Relaxed structures from a DFT study of these cases:
- Sn on Ga's site near the interface of amorphous SiO2 on amorphous InGaZnO4 (model 2)
- Sn on Ga's site with added H near the interface of amorphous SiO2 on amorphous InGaZnO4 (model 2)

They can include metastable forms and reference structures, such as a clean host or a free molecule. Learned potentials proposed many of the starting structures, and made any amorphous part.

A periodic cell (Ga19HIn20O150Si35SnZn20, charge +2), relaxed in r2SCAN:
246
Lattice="11 0 0 0 11 0 0 0 26.7144" pbc="T T T"
In 10.972 9.028 0.025
In 8.381 5.77 0.057
Zn 8.993 1.159 0.194
O 6.962 1.444 0.18
O 3.523 9.051 0.151
O 7.238 3.942 0.534
Zn 10.716 3.506 0.58
O 6.711 6.903 0.727
O 6.762 9.47 0.889
Zn 5.851 0.145 0.955
O 9.704 10.541 0.955
Ga 2.523 10.504 1.067
Zn 2.65 7.561 1.218
O 9.73 7.81 1.275
Zn 2.34 2.561 1.656
O 3.941 6.245 1.696
O 4.178 0.079 1.795
O 9.559 2.407 1.816
O 1.425 9.172 1.806
O 1.012 4.098 1.978
O 1.553 0.859 2.098
O 9.076 5.33 2.077
In 8.478 9.23 2.217
Zn 10.722 6.524 2.261
Zn 10.521 0.703 2.394
In 7.892 3.444 2.564
In 5.714 6.676 2.557
O 3.453 3.294 2.991
O 1.46 6.816 2.955
In 2.827 5.239 3.177
O 6.586 2.036 3.369
O 7.451 7.661 3.433
Ga 4.521 10.287 3.457
O 8.939 10.806 3.534
O 6.754 5.088 3.61
Ga 1.58 8.576 3.62
In 0.057 3.59 3.735
O 3.489 8.781 3.726
O 6.327 10.213 3.703
Ga 8.494 6.007 3.798
Zn 4.788 2.394 3.985
Zn 1.892 0.75 4.076
Ga 7.346 0.673 4.388
O 0.251 1.677 4.363
O 9.166 4.072 4.392
O 4.42 6.272 4.428
O 10.031 6.783 4.426
O 3.77 0.639 4.503
O 0.875 10.003 4.604
Zn 6.866 8.721 5.033
Zn 10.12 0.151 5.125
O 1.534 4.633 5.104
Ga 5.755 5.161 5.274
Ga 3.691 7.746 5.429
O 8.621 1.32 5.627
O 4.58 3.677 5.582
O 1.754 7.788 5.555
O 5.024 9.041 5.944
O 6.14 0.929 6.117
In 0.218 6.327 6.063
O 6.662 6.71 6.111
Ga 2.8 3.703 6.166
O 8.185 9.572 6.17
O 7.068 4.212 6.349
In 9.071 3.206 6.374
In 4.246 0.089 6.515
Ga 1.062 9.477 6.456
O 2.612 1.894 6.683
O 0.019 0.005 6.927
Zn 6.115 2.661 7.018
O 9.545 5.264 7.121
O 3.931 6.831 7.078
Zn 7.79 0.36 7.254
Ga 7.721 5.734 7.31
O 2.646 9.872 7.316
Zn 5.64 7.816 7.383
O 10.8 8.359 7.448
Ga 0.938 1.468 7.468
O 10.899 2.98 7.473
Ga 8.982 8.799 7.586
O 2.784 4.315 7.926
O 8.02 2.24 8.075
O 0.967 6.176 8.173
Ga 2.865 6.116 8.335
O 8.167 7.323 8.365
O 4.762 0.126 8.567
Zn 10.923 4.553 8.599
O 5.189 2.845 8.678
Zn 3.199 2.615 8.755
O 8.315 10.064 8.832
O 7.145 5.13 9.085
O 1.665 1.471 9.21
Ga 0.541 7.836 9.221
O 5.387 8.269 9.204
In 3.591 9.5 9.154
H 4.987 6.716 9.477
O 2.516 7.643 9.639
Ga 8.519 2.748 9.742
O 4.414 5.927 9.785
Ga 8.658 6.146 9.844
O 0.432 9.585 10.037
Sn 5.659 4.208 10.104
O 9.485 4.389 10.138
Zn 9.732 10.576 10.092
In 5.13 1.153 10.315
O 9.794 1.523 10.303
O 10.255 7.079 10.275
In 7.042 8.931 10.279
Ga 0.546 2.004 10.556
O 6.963 2.652 10.821
O 3.959 3.003 10.764
O 1.01 3.785 10.895
O 3.52 10.551 11.041
O 7.802 7.084 11.2
Ga 3.632 7.104 11.288
O 6.165 10.639 11.27
O 8.688 9.681 11.595
Ga 2.667 3.878 11.712
In 1.536 10.135 11.702
Zn 10.529 4.673 11.932
O 5.762 4.791 12.025
O 5.214 7.891 12.023
O 0.948 1.122 12.108
O 2.931 5.659 12.23
In 9.646 7.92 12.271
O 2.605 8.28 12.336
In 7.473 0.035 12.774
Zn 6.944 3.405 12.79
O 10.745 6.285 12.893
In 6.685 6.466 12.87
In 4.283 9.625 12.891
Zn 1.411 7.023 13.278
O 0.271 9.112 13.28
O 2.677 3.353 13.448
O 6.225 1.818 13.486
O 8.147 4.768 13.509
O 10.37 3.464 13.631
O 2.452 10.504 13.802
O 8.998 0.714 13.851
In 0.959 2.097 13.927
O 8.147 7.663 13.867
O 5.703 10.501 14.162
In 3.543 5.048 14.267
O 5.309 6.223 14.492
Si 1.131 9.854 14.47
Si 9.211 4.123 14.594
Si 5.648 1.032 14.799
O 0.197 0.085 15.01
O 2.224 6.476 15.078
Si 9.555 0.022 15.181
O 4.178 1.512 15.254
O 8.282 3.066 15.41
Si 8.174 8.146 15.419
O 8.94 9.558 15.393
O 4.033 8.261 15.607
O 1.67 2.487 15.746
O 1.427 8.873 15.703
O 9.881 5.028 15.772
Si 5.304 7.255 15.779
O 6.609 8.166 15.869
O 6.647 1.165 16.067
Si 2.532 7.756 16.06
Si 3.189 2.413 16.172
O 3.92 3.975 16.162
O 9.252 0.874 16.503
Si 8.022 1.915 16.516
O 8.921 7.26 16.508
O 5.06 6.25 17.016
Si 9.424 5.852 17.105
Si 4.651 4.75 17.464
O 2.542 7.533 17.634
O 3.186 1.943 17.695
O 5.933 3.911 17.874
O 8.229 5.114 17.9
O 8.008 2.478 18.016
O 10.584 6.169 18.174
O 0.757 0.78 18.408
Si 7.413 3.877 18.543
O 3.609 4.81 18.661
Si 2.021 1.769 18.809
Si 2.577 7.923 19.216
O 9.862 9.777 19.246
O 1.397 3.188 19.261
O 2.995 9.457 19.469
Si 10.852 0.051 19.563
Si 10.858 6.551 19.739
O 1.134 7.532 19.797
O 2.889 1.081 19.991
O 3.654 7.033 20.002
O 7.39 3.897 20.145
Si 3.781 5.441 20.16
O 9.921 1.14 20.343
O 9.679 7.43 20.434
O 0.112 5.145 20.52
Si 2.551 10.602 20.543
Si 9.277 8.995 20.595
O 0.953 10.501 20.629
Si 1.247 3.988 20.665
O 5.247 5.214 20.712
O 7.683 9.054 20.947
O 2.638 4.741 21.046
Si 6.489 4.456 21.379
Si 9.374 0.597 21.782
O 0.973 2.857 21.784
O 9.805 9.985 21.826
O 7.752 0.546 21.872
O 3.169 10.478 22
O 7.316 5.505 22.248
Si 7.221 10.02 22.201
O 5.883 3.246 22.257
O 5.63 9.879 22.301
O 10.013 1.52 22.94
Si 4.392 10.612 23.021
Si 0.438 2.261 23.175
O 4.869 1.106 23.388
O 9.591 4.983 23.398
O 8.813 7.411 23.36
Si 8.242 5.894 23.509
Si 5.307 2.631 23.614
O 7.819 9.74 23.694
O 1.363 1.212 24.02
O 3.951 3.372 24.18
O 0.452 3.476 24.231
O 0.914 6.01 24.28
Si 8.856 8.683 24.36
O 3.889 9.927 24.388
Si 10.755 4.892 24.486
O 6.452 2.815 24.764
O 3.181 7.359 24.81
O 10.294 9.197 24.813
O 7.526 5.648 24.909
Si 2.03 6.372 25.39
O 5.562 8.294 25.438
Si 3.987 8.658 25.365
Si 1.186 1.26 25.639
Si 3.452 3.528 25.704
O 8.155 8.199 25.779
O 2.733 4.959 25.916
O 10.215 4.908 26.043
O 10.768 1.822 26.198
O 2.366 2.358 26.246
O 1.511 10.796 26.243
Si 6.349 2.903 26.379
Si 6.726 8.244 26.521
O 1.276 7.138 26.607
O 4.742 3.182 26.677

A periodic cell (Ga19HIn20O150Si35SnZn20, charge +2), relaxed in r2SCAN:
246
Lattice="11 0 0 0 11 0 0 0 26.7144" pbc="T T T"
In 10.991 9.03 0.04
In 8.402 5.771 0.063
Zn 9.022 1.158 0.211
O 6.992 1.445 0.186
O 3.543 9.051 0.16
O 7.264 3.939 0.542
Zn 10.742 3.513 0.567
O 6.732 6.901 0.741
O 6.786 9.466 0.912
Zn 5.878 0.145 0.952
O 9.725 10.542 0.974
Ga 2.551 10.502 1.083
Zn 2.671 7.561 1.225
O 9.752 7.819 1.297
Zn 2.353 2.552 1.646
O 3.97 6.24 1.685
O 4.216 0.068 1.809
O 9.605 2.419 1.836
O 1.451 9.173 1.82
O 1.047 4.102 1.953
O 1.59 0.851 2.12
O 9.108 5.332 2.081
Zn 10.746 6.538 2.283
In 8.496 9.226 2.25
Zn 10.561 0.696 2.406
In 7.92 3.443 2.572
In 5.737 6.678 2.572
O 3.443 3.264 3.017
O 1.491 6.824 2.961
In 2.846 5.233 3.147
O 6.638 2.005 3.371
O 7.477 7.653 3.463
Ga 4.564 10.266 3.469
O 8.973 10.814 3.542
O 6.783 5.084 3.611
Ga 1.625 8.579 3.635
In 0.069 3.574 3.693
O 3.532 8.761 3.732
Ga 8.525 6.006 3.805
O 6.363 10.187 3.763
Zn 4.837 2.365 3.928
Zn 1.94 0.76 4.113
Ga 7.391 0.65 4.413
O 0.277 1.674 4.367
O 9.201 4.082 4.391
O 4.445 6.258 4.415
O 10.068 6.773 4.444
O 3.833 0.624 4.513
O 0.922 10.007 4.624
O 1.563 4.614 5.045
Zn 10.14 0.142 5.131
Zn 6.877 8.681 5.114
Ga 5.778 5.159 5.279
Ga 3.722 7.707 5.45
O 4.628 3.647 5.512
O 8.653 1.35 5.639
O 1.794 7.788 5.577
Ga 2.851 3.599 5.972
O 5.021 9.006 6
In 0.258 6.336 6.087
O 6.63 6.737 6.147
O 8.268 9.579 6.137
O 6.185 0.898 6.21
O 7.112 4.242 6.331
In 9.1 3.255 6.371
In 4.303 0.05 6.531
Ga 1.099 9.495 6.473
O 2.564 1.848 6.572
O 0.014 0.012 6.935
Zn 6.187 2.668 7.05
O 3.945 6.685 7.058
O 9.531 5.328 7.153
Zn 7.878 0.386 7.275
Ga 7.694 5.771 7.335
O 2.679 9.91 7.326
Ga 0.908 1.503 7.443
O 10.974 3.103 7.464
Zn 5.558 7.741 7.507
O 10.848 8.353 7.461
Ga 9.028 8.825 7.584
H 1.681 4.064 7.845
O 2.643 4.21 7.794
O 8.058 2.297 8.071
O 1.002 6.12 8.208
O 5.07 3.264 8.43
Ga 2.906 6.127 8.416
O 8.144 7.402 8.388
Zn 3.367 2.324 8.64
O 4.46 0.542 8.693
Zn 10.73 4.658 8.695
O 8.388 10.123 8.81
O 7.119 5.216 9.095
O 5.372 8.622 9.145
O 1.626 1.498 9.17
Ga 0.573 7.866 9.242
In 3.545 9.665 9.226
O 2.502 7.771 9.573
Ga 8.453 2.761 9.779
O 4.044 5.731 9.873
Ga 8.612 6.197 9.864
Sn 5.538 4.313 10.024
O 0.441 9.62 10.056
Zn 9.759 10.625 10.122
O 9.407 4.413 10.196
In 7.084 8.967 10.224
O 9.776 1.576 10.32
O 10.261 7.074 10.254
Ga 0.549 2.027 10.544
In 5.061 1.151 10.645
O 6.847 2.679 10.75
O 3.951 2.949 10.726
O 0.999 3.809 10.888
Ga 3.652 7.058 11.214
O 7.793 7.141 11.216
O 3.546 10.574 11.189
O 6.26 10.64 11.256
Ga 2.692 3.925 11.65
O 8.735 9.684 11.593
In 1.523 10.121 11.752
Zn 10.512 4.664 11.948
O 5.726 4.821 11.973
O 5.184 7.86 12.038
O 0.932 1.117 12.093
O 2.888 5.678 12.298
In 9.647 7.919 12.283
O 2.575 8.245 12.282
Zn 6.883 3.409 12.717
In 7.496 10.958 12.816
O 10.724 6.281 12.899
In 6.663 6.463 12.856
In 4.222 9.494 13.017
Zn 1.43 6.955 13.24
O 0.24 9.111 13.302
O 6.17 1.802 13.419
O 2.699 3.318 13.381
O 8.112 4.742 13.474
O 10.354 3.463 13.629
O 8.987 0.729 13.872
In 0.967 2.115 13.893
O 8.128 7.654 13.873
O 2.424 10.455 13.855
O 5.686 10.489 14.158
In 3.525 5.011 14.264
O 5.306 6.183 14.495
Si 1.087 9.825 14.511
Si 9.179 4.123 14.574
Si 5.619 1.034 14.761
O 0.176 0.07 15.05
O 2.201 6.433 15.095
Si 9.536 0.027 15.202
O 4.152 1.507 15.229
O 8.265 3.072 15.409
Si 8.143 8.147 15.421
O 8.889 9.569 15.386
O 4.001 8.236 15.541
O 1.661 2.513 15.718
O 9.837 5.054 15.741
O 1.381 8.827 15.731
Si 5.28 7.233 15.76
O 6.573 8.162 15.859
O 6.621 1.184 16.024
Si 2.508 7.722 16.054
Si 3.173 2.405 16.16
O 3.91 3.962 16.168
O 9.216 0.873 16.521
Si 7.993 1.921 16.508
O 8.889 7.278 16.526
O 5.024 6.255 17.014
Si 9.402 5.86 17.091
Si 4.629 4.752 17.466
O 2.581 7.533 17.631
O 3.164 1.916 17.676
O 5.915 3.927 17.884
O 8.219 5.11 17.894
O 7.968 2.474 18.011
O 10.572 6.164 18.156
O 0.75 0.766 18.412
Si 7.398 3.882 18.542
O 3.594 4.808 18.67
Si 2.014 1.754 18.806
Si 2.584 7.916 19.214
O 1.397 3.175 19.259
O 9.863 9.766 19.257
O 3.002 9.449 19.478
Si 10.853 0.039 19.574
Si 10.855 6.542 19.721
O 1.13 7.526 19.768
O 2.892 1.073 19.985
O 3.646 7.025 20.02
O 7.39 3.906 20.144
Si 3.775 5.433 20.172
O 9.925 1.129 20.356
O 9.683 7.417 20.433
O 0.115 5.137 20.502
Si 2.558 10.597 20.548
Si 9.282 8.981 20.606
O 0.96 10.493 20.637
Si 1.244 3.977 20.661
O 5.241 5.205 20.727
O 7.69 9.039 20.964
O 2.633 4.726 21.055
Si 6.495 4.458 21.384
Si 9.382 0.584 21.796
O 0.965 2.849 21.782
O 9.813 9.971 21.837
O 7.76 0.533 21.887
O 3.181 10.483 22.004
Si 7.23 10.008 22.216
O 5.904 3.241 22.263
O 7.323 5.507 22.253
O 5.639 9.868 22.314
O 10.023 1.505 22.955
Si 4.403 10.609 23.028
Si 0.445 2.255 23.18
O 4.886 1.102 23.397
O 9.609 4.987 23.393
O 8.829 7.409 23.371
Si 8.256 5.891 23.512
Si 5.328 2.626 23.619
O 7.829 9.732 23.711
O 1.378 1.21 24.024
O 3.975 3.371 24.186
O 0.463 3.473 24.232
O 0.938 6.007 24.282
Si 8.872 8.679 24.374
O 3.899 9.922 24.395
Si 10.773 4.895 24.482
O 6.473 2.809 24.769
O 3.208 7.353 24.823
O 10.308 9.198 24.828
O 7.544 5.641 24.915
Si 2.05 6.37 25.398
Si 4.007 8.657 25.375
O 5.585 8.305 25.455
Si 1.208 1.256 25.644
Si 3.476 3.527 25.71
O 8.176 8.191 25.794
O 2.752 4.955 25.922
O 10.231 4.913 26.038
O 10.792 1.82 26.205
O 2.391 2.353 26.248
O 1.534 10.796 26.258
Si 6.375 2.902 26.384
Si 6.749 8.244 26.539
O 1.296 7.137 26.613
O 4.766 3.18 26.685

A periodic cell (Ga19HIn20O150Si35SnZn20, charge +2), relaxed in r2SCAN:
246
Lattice="11 0 0 0 11 0 0 0 26.7144" pbc="T T T"
In 10.984 9.036 0.038
In 8.391 5.782 0.064
Zn 9.005 1.168 0.206
O 6.976 1.452 0.19
O 3.536 9.066 0.16
O 7.254 3.947 0.538
Zn 10.723 3.524 0.574
O 6.723 6.914 0.742
O 6.775 9.479 0.908
Zn 5.861 0.154 0.962
O 9.711 10.549 0.96
Ga 2.54 10.515 1.084
Zn 2.662 7.573 1.226
O 9.747 7.826 1.297
Zn 2.333 2.574 1.646
O 3.96 6.258 1.694
O 4.197 0.087 1.817
O 9.585 2.425 1.839
O 1.441 9.185 1.82
O 1.02 4.117 1.964
O 1.565 0.869 2.116
O 9.089 5.345 2.083
In 8.489 9.237 2.24
Zn 10.734 6.545 2.295
Zn 10.545 0.702 2.392
In 7.9 3.461 2.572
In 5.726 6.699 2.576
O 3.441 3.291 2.99
O 1.484 6.836 2.964
In 2.841 5.25 3.166
O 6.613 2.034 3.382
O 7.469 7.674 3.459
Ga 4.551 10.299 3.484
O 8.974 10.828 3.532
O 6.764 5.104 3.616
Ga 1.616 8.591 3.636
In 0.047 3.585 3.704
O 3.523 8.79 3.736
O 6.358 10.22 3.745
Ga 8.509 6.018 3.811
Zn 4.809 2.403 3.955
Zn 1.922 0.769 4.097
Ga 7.389 0.674 4.393
O 0.281 1.699 4.402
O 9.172 4.088 4.389
O 4.433 6.29 4.427
O 10.058 6.778 4.444
O 3.807 0.655 4.529
O 0.918 10.022 4.62
Zn 10.137 0.154 5.131
O 1.518 4.639 5.068
Zn 6.881 8.709 5.098
Ga 5.756 5.174 5.283
O 4.57 3.684 5.513
Ga 3.724 7.753 5.452
O 8.635 1.349 5.635
O 1.786 7.808 5.577
Ga 2.775 3.651 6.038
O 5.038 9.057 5.976
In 0.247 6.344 6.098
O 6.639 6.748 6.149
O 8.267 9.584 6.142
O 6.166 0.917 6.226
O 7.087 4.25 6.336
In 9.074 3.257 6.37
In 4.293 0.076 6.542
Ga 1.107 9.499 6.474
O 2.574 1.895 6.666
O 0.014 0 6.931
Zn 6.18 2.674 7.062
O 3.953 6.818 7.084
O 9.541 5.322 7.158
Zn 7.864 0.379 7.272
Ga 7.706 5.776 7.333
O 2.685 9.934 7.344
Ga 0.887 1.5 7.453
O 10.901 3.039 7.452
Zn 5.599 7.8 7.488
O 10.854 8.353 7.465
Ga 9.038 8.827 7.582
O 2.906 4.342 7.794
H 3.903 4.107 7.949
O 8.014 2.289 8.074
O 1.027 6.135 8.209
O 5.029 3.341 8.412
Ga 2.919 6.188 8.418
O 8.162 7.399 8.396
Zn 10.896 4.578 8.645
O 4.479 0.564 8.741
Zn 3.316 2.221 8.714
O 8.4 10.119 8.809
O 7.146 5.194 9.101
O 5.405 8.655 9.138
O 1.571 1.45 9.2
Ga 0.58 7.864 9.243
In 3.571 9.667 9.239
O 2.514 7.788 9.601
Ga 8.46 2.78 9.761
Ga 8.664 6.172 9.848
O 4.1 5.773 9.877
Sn 5.564 4.331 10.059
O 0.447 9.617 10.063
Zn 9.765 10.619 10.123
O 9.46 4.401 10.158
In 7.115 8.947 10.223
O 9.742 1.569 10.349
O 10.286 7.073 10.272
Ga 0.513 2.012 10.572
In 5.075 1.14 10.724
O 6.842 2.704 10.74
O 3.955 2.939 10.706
O 1.006 3.788 10.886
Ga 3.666 7.056 11.229
O 7.814 7.104 11.207
O 3.566 10.558 11.22
O 6.304 10.634 11.251
Ga 2.693 3.906 11.647
O 8.753 9.66 11.595
In 1.533 10.107 11.756
Zn 10.517 4.659 11.929
O 5.714 4.805 12.017
O 0.928 1.1 12.11
O 5.196 7.857 12.057
O 2.891 5.66 12.29
In 9.664 7.899 12.281
O 2.58 8.227 12.31
Zn 6.901 3.399 12.733
In 7.517 10.914 12.829
O 10.728 6.257 12.914
In 6.682 6.459 12.855
In 4.215 9.464 13.066
Zn 1.438 6.922 13.248
O 0.237 9.111 13.298
O 6.155 1.789 13.396
O 2.724 3.296 13.375
O 8.131 4.736 13.469
O 10.37 3.455 13.627
O 8.987 0.722 13.886
In 0.981 2.106 13.901
O 8.134 7.66 13.873
O 2.424 10.446 13.87
In 3.559 4.994 14.247
O 5.695 10.481 14.163
O 5.327 6.175 14.498
Si 1.083 9.811 14.513
Si 9.2 4.12 14.571
Si 5.623 1.029 14.752
O 0.18 0.055 15.066
O 2.226 6.405 15.095
Si 9.541 0.022 15.215
O 4.157 1.497 15.231
O 8.279 3.074 15.407
Si 8.147 8.143 15.424
O 8.892 9.565 15.402
O 4.005 8.23 15.523
O 1.671 2.515 15.722
O 9.855 5.05 15.741
O 1.376 8.794 15.718
Si 5.288 7.23 15.757
O 6.576 8.163 15.86
O 6.629 1.193 16.009
Si 2.515 7.704 16.046
Si 3.184 2.403 16.162
O 3.928 3.955 16.163
O 9.22 0.874 16.53
Si 7.999 1.924 16.505
O 8.887 7.265 16.523
O 5.024 6.258 17.013
Si 9.414 5.853 17.09
Si 4.634 4.753 17.465
O 2.594 7.535 17.625
O 3.172 1.919 17.679
O 5.923 3.937 17.89
O 8.237 5.101 17.899
O 7.963 2.471 18.01
O 10.583 6.17 18.152
O 0.753 0.77 18.407
Si 7.405 3.881 18.547
O 3.592 4.809 18.662
Si 2.017 1.758 18.806
Si 2.592 7.919 19.207
O 1.399 3.178 19.259
O 9.859 9.773 19.251
O 3.01 9.453 19.471
Si 10.854 0.042 19.567
Si 10.862 6.549 19.718
O 1.138 7.532 19.762
O 2.891 1.075 19.986
O 3.653 7.027 20.013
O 7.397 3.903 20.149
Si 3.778 5.434 20.164
O 9.93 1.135 20.35
O 9.689 7.425 20.428
O 0.119 5.144 20.5
Si 2.558 10.596 20.543
Si 9.282 8.988 20.602
O 0.961 10.488 20.626
Si 1.246 3.983 20.66
O 5.246 5.204 20.711
O 7.69 9.043 20.962
O 2.638 4.73 21.05
Si 6.494 4.46 21.382
Si 9.382 0.591 21.788
O 0.965 2.857 21.783
O 9.813 9.98 21.831
O 7.759 0.54 21.875
O 3.178 10.48 22
Si 7.229 10.016 22.211
O 5.896 3.248 22.263
O 7.316 5.514 22.252
O 5.638 9.876 22.312
O 10.017 1.516 22.948
Si 4.399 10.615 23.025
Si 0.439 2.265 23.18
O 4.877 1.11 23.389
O 9.6 4.997 23.394
O 8.816 7.419 23.369
Si 8.246 5.9 23.513
Si 5.318 2.633 23.618
O 7.829 9.746 23.706
O 1.368 1.22 24.026
O 3.965 3.377 24.185
O 0.453 3.483 24.231
O 0.928 6.016 24.284
Si 8.866 8.688 24.372
O 3.895 9.934 24.393
Si 10.763 4.904 24.484
O 6.463 2.813 24.769
O 3.197 7.367 24.822
O 10.305 9.199 24.825
O 7.535 5.651 24.915
Si 2.042 6.381 25.398
Si 3.998 8.669 25.375
O 5.576 8.312 25.452
Si 1.196 1.268 25.646
Si 3.466 3.537 25.709
O 8.166 8.203 25.793
O 2.746 4.967 25.92
O 10.22 4.922 26.039
O 10.778 1.832 26.206
O 2.377 2.368 26.248
O 1.524 10.809 26.259
Si 6.363 2.909 26.383
Si 6.738 8.255 26.537
O 1.289 7.148 26.613
O 4.755 3.19 26.682

A periodic cell (Ga19HIn20O150Si35SnZn20, charge +2), relaxed in HSE06:
246
Lattice="11 0 0 0 11 0 0 0 26.7144" pbc="T T T"
In 8.272 5.624 0.002
O 1.322 6.971 0.035
O 3.55 9.111 0.135
In 10.975 9.108 0.059
Zn 8.923 1.11 0.189
O 6.911 1.348 0.16
Zn 10.614 3.419 0.539
O 7.18 3.858 0.54
O 6.736 6.863 0.71
O 6.829 9.413 0.926
Zn 5.842 0.036 0.987
O 9.713 10.56 0.985
Ga 2.528 10.555 1.082
Zn 2.746 7.651 1.252
O 9.893 7.856 1.347
Zn 2.262 2.661 1.628
O 9.442 2.378 1.745
Zn 0.025 6.3 1.653
O 4.019 6.332 1.748
O 4.181 0.062 1.842
O 1.481 9.185 1.804
O 0.871 4.17 1.887
O 9.085 5.358 2.006
O 1.559 0.916 2.06
In 8.579 9.207 2.252
Zn 10.488 0.784 2.416
In 7.911 3.499 2.614
In 5.806 6.728 2.582
O 3.345 3.379 2.996
O 1.431 6.787 2.973
In 2.924 5.367 3.255
O 6.583 2.102 3.406
O 7.505 7.72 3.432
Ga 4.499 10.306 3.527
O 8.92 10.834 3.536
O 6.833 5.166 3.622
Ga 1.533 8.541 3.629
Ga 8.653 6.101 3.724
In 0.15 3.677 3.761
O 3.454 8.81 3.765
O 6.303 10.26 3.767
Zn 4.748 2.45 3.925
Zn 1.871 0.735 4.041
O 0.231 1.715 4.264
Ga 7.349 0.71 4.378
O 9.249 4.135 4.356
O 3.754 0.691 4.531
O 4.478 6.356 4.452
O 0.871 10.013 4.588
O 9.934 6.925 4.686
Zn 10.095 0.179 5.123
O 1.548 4.677 5.095
Zn 6.899 8.747 5.092
Ga 5.809 5.218 5.273
O 4.574 3.755 5.476
Ga 3.704 7.811 5.467
O 8.604 1.399 5.611
O 1.76 7.832 5.585
O 5.028 9.105 5.971
Ga 2.808 3.7 6.063
O 6.138 0.96 6.245
In 0.214 6.406 6.162
O 6.627 6.777 6.182
O 8.25 9.634 6.173
In 9.069 3.296 6.344
O 7.103 4.278 6.334
In 4.278 0.117 6.54
Ga 1.102 9.53 6.455
O 2.581 1.953 6.687
O 0.039 0.054 6.881
Zn 6.196 2.713 7.085
O 3.913 6.897 7.102
O 9.524 5.317 7.209
Zn 7.85 0.41 7.264
Ga 7.71 5.806 7.342
O 2.678 9.973 7.336
O 10.9 3.07 7.405
Ga 0.89 1.541 7.455
Zn 5.58 7.84 7.488
O 10.858 8.416 7.502
Ga 9.033 8.853 7.592
O 2.925 4.398 7.805
H 3.908 4.154 7.977
O 8.031 2.317 8.072
O 1.011 6.163 8.222
O 5.025 3.372 8.427
Ga 2.904 6.236 8.433
O 8.169 7.423 8.404
Zn 10.868 4.593 8.632
O 4.452 0.588 8.747
Zn 3.307 2.254 8.722
O 8.4 10.137 8.826
O 7.133 5.229 9.11
O 5.406 8.7 9.143
O 1.548 1.507 9.202
In 3.567 9.684 9.23
Ga 0.569 7.91 9.267
O 2.498 7.824 9.606
Ga 8.458 2.804 9.764
O 4.097 5.805 9.885
Ga 8.657 6.2 9.856
Sn 5.563 4.363 10.062
O 0.439 9.654 10.1
O 9.452 4.425 10.167
In 7.116 8.976 10.22
Zn 9.746 10.641 10.154
O 10.269 7.116 10.282
O 9.738 1.598 10.367
Ga 0.509 2.025 10.6
In 5.069 1.157 10.701
O 6.834 2.732 10.728
O 3.964 2.961 10.726
O 1.008 3.787 10.938
Ga 3.667 7.065 11.249
O 7.799 7.131 11.214
O 3.56 10.569 11.213
O 6.311 10.675 11.234
O 8.73 9.667 11.616
Ga 2.7 3.917 11.672
In 1.536 10.12 11.774
Zn 10.509 4.666 11.95
O 5.735 4.835 12.007
O 0.932 1.109 12.133
O 5.186 7.872 12.077
O 2.903 5.669 12.307
In 9.649 7.913 12.291
O 2.579 8.24 12.306
Zn 6.888 3.412 12.73
In 7.492 10.921 12.832
O 10.721 6.281 12.9
In 6.672 6.481 12.862
In 4.205 9.483 13.045
Zn 1.426 6.947 13.253
O 0.25 9.103 13.311
O 6.177 1.792 13.413
O 2.724 3.324 13.403
O 8.116 4.713 13.524
O 10.36 3.438 13.637
O 8.951 0.641 13.938
In 0.986 2.128 13.911
O 8.128 7.652 13.887
O 2.424 10.442 13.874
O 5.675 10.489 14.141
In 3.545 5.019 14.27
O 5.316 6.188 14.505
Si 1.087 9.812 14.523
Si 9.195 4.086 14.597
Si 5.626 1.027 14.751
O 0.176 0.047 15.075
O 2.219 6.425 15.094
O 4.168 1.514 15.228
Si 9.544 10.959 15.252
O 8.312 3.022 15.446
Si 8.145 8.104 15.446
O 4.005 8.232 15.547
O 8.968 9.479 15.465
O 1.684 2.503 15.728
O 1.388 8.808 15.735
O 9.872 5.009 15.758
Si 5.287 7.237 15.766
O 6.569 8.179 15.858
O 6.627 1.153 16.011
Si 2.517 7.71 16.054
Si 3.196 2.409 16.163
O 3.927 3.965 16.171
Si 7.998 1.864 16.521
O 8.805 7.169 16.544
O 9.206 0.803 16.566
O 5.035 6.259 17.017
Si 9.427 5.801 17.108
Si 4.658 4.752 17.462
O 2.59 7.506 17.626
O 3.192 1.919 17.676
O 5.961 3.943 17.844
O 7.931 2.392 18.029
O 8.32 5.005 17.96
O 10.605 6.185 18.135
O 0.779 0.768 18.403
Si 7.414 3.818 18.55
O 3.641 4.79 18.678
Si 2.042 1.75 18.801
Si 2.61 7.901 19.201
O 9.891 9.766 19.232
O 1.427 3.165 19.265
O 3.021 9.437 19.44
Si 10.879 0.036 19.555
Si 10.882 6.542 19.703
O 1.165 7.509 19.771
O 2.919 1.058 19.971
O 3.679 7.02 20.004
O 7.354 3.828 20.146
Si 3.796 5.43 20.173
O 9.945 1.124 20.328
O 9.718 7.423 20.414
O 0.125 5.131 20.474
Si 2.582 10.578 20.515
Si 9.312 8.983 20.577
O 0.986 10.485 20.611
Si 1.257 3.982 20.653
O 5.245 5.197 20.756
O 7.723 9.028 20.938
O 2.638 4.742 21.045
Si 6.495 4.424 21.383
Si 9.391 0.584 21.76
O 0.97 2.873 21.788
O 9.834 9.979 21.804
O 7.772 0.515 21.854
O 3.221 10.438 21.958
O 7.368 5.478 22.197
Si 7.268 9.986 22.195
O 5.905 3.227 22.281
O 5.681 9.823 22.302
O 10.009 1.522 22.914
Si 4.431 10.558 22.99
Si 0.429 2.261 23.166
O 4.905 1.05 23.364
O 9.626 4.997 23.393
O 8.826 7.397 23.351
Si 8.261 5.881 23.472
Si 5.321 2.575 23.611
O 7.878 9.727 23.688
O 1.343 1.198 24.002
O 3.951 3.289 24.168
O 0.439 3.461 24.238
O 3.904 9.859 24.337
O 0.944 5.984 24.358
Si 8.891 8.654 24.365
Si 10.763 4.886 24.499
O 6.443 2.759 24.776
O 7.501 5.614 24.841
O 10.331 9.145 24.835
O 3.182 7.333 24.911
Si 4.013 8.649 25.376
Si 2.07 6.299 25.47
O 5.588 8.297 25.473
Si 1.154 1.236 25.618
Si 3.454 3.445 25.686
O 8.185 8.166 25.774
O 2.801 4.895 25.925
O 10.183 4.9 26.041
O 10.723 1.768 26.154
O 2.322 2.335 26.224
O 1.502 10.786 26.241
Si 6.314 2.803 26.388
Si 6.772 8.218 26.533
O 4.711 3.067 26.676
